Relaxed structures: Fm-3m ScS(100) on Pm-3m TbHg(100)

1 cell of ScS(100) on 1 of TbHg(100), with [01-1] along [010]; the film is strained by +0.4% and +0.4% in the plane and +0.1% along its normal. The learned potential PET-MAD placed the film on the substrate, for up to three pairs of terminations. DFT then relaxed up to 6 Å on each side of the interface, with the rest of the substrate held and the rest of the film rigid, and the same atoms of each slab alone.

The interface (4 Hg, 5 S, 5 Sc and 4 Tb atoms), relaxed in r2SCAN+rVV10:
18
Lattice="3.6946 0 0 0 3.6946 0 0 0 40.32" pbc="T T F"
Hg 1.845 1.84 7.235
Tb 3.694 3.689 8.887
Hg 1.849 1.853 10.767
Tb 0 0 12.613
Hg 1.847 1.847 14.46
Tb 3.692 0 16.299
Hg 1.842 1.848 18.194
Tb 3.686 0 19.982
S 3.683 3.694 22.644
Sc 1.835 1.847 22.712
S 1.834 1.847 25.234
Sc 3.682 3.694 25.178
Sc 1.834 1.847 27.802
S 3.681 3.694 27.802
S 1.833 1.842 30.344
Sc 3.682 3.69 30.424
Sc 1.834 1.841 32.805
S 3.681 3.689 33.105

The slab of Pm-3m TbHg(100) alone (4 Hg and 4 Tb atoms), relaxed in r2SCAN+rVV10:
8
Lattice="3.6946 0 0 0 3.6946 0 0 0 25.92" pbc="T T F"
Hg 1.845 1.84 6.624
Tb 3.694 3.689 8.275
Hg 1.849 1.853 10.155
Tb 0 0 12.001
Hg 1.847 1.847 13.848
Tb 0 0 15.681
Hg 1.847 1.848 17.738
Tb 0 0.001 19.283

The strained slab of Fm-3m ScS(100) alone (5 S and 5 Sc atoms), relaxed in r2SCAN+rVV10:
10
Lattice="3.6946 0 0 0 3.6946 0 0 0 24" pbc="T T F"
S 3.676 3.693 6.681
Sc 1.828 1.846 7.023
Sc 3.676 0 9.366
S 1.829 1.847 9.462
S 3.676 0.002 12.003
Sc 1.828 1.849 12.003
S 1.827 1.845 14.545
Sc 3.677 3.693 14.625
Sc 1.828 1.844 17.005
S 3.676 3.692 17.305

The interface (4 Hg, 5 S, 5 Sc and 4 Tb atoms), relaxed in r2SCAN+rVV10:
18
Lattice="3.6946 0 0 0 3.6946 0 0 0 40.32" pbc="T T F"
Tb 0.001 3.691 7.244
Hg 1.847 1.851 8.906
Tb 0.001 3.691 10.883
Hg 1.847 1.847 12.689
Tb 0 0 14.537
Hg 1.844 1.857 16.349
Tb 3.653 0.007 18.288
Hg 1.891 1.918 19.913
Sc 2.693 3.211 22.521
S 0.832 1.346 22.674
Sc 0.842 1.368 25.233
S 2.686 3.212 25.157
S 0.823 1.359 27.783
Sc 2.67 3.206 27.783
S 2.669 3.201 30.325
Sc 0.824 1.355 30.405
Sc 2.67 3.2 32.786
S 0.822 1.353 33.086

The slab of Pm-3m TbHg(100) alone (4 Hg and 4 Tb atoms), relaxed in r2SCAN+rVV10:
8
Lattice="3.6946 0 0 0 3.6946 0 0 0 25.92" pbc="T T F"
Tb 0.001 3.691 6.628
Hg 1.847 1.851 8.29
Tb 0.001 3.691 10.267
Hg 1.847 1.847 12.073
Tb 0 0 13.921
Hg 1.846 1.848 15.764
Tb 3.691 3.693 17.698
Hg 1.843 1.846 19.37
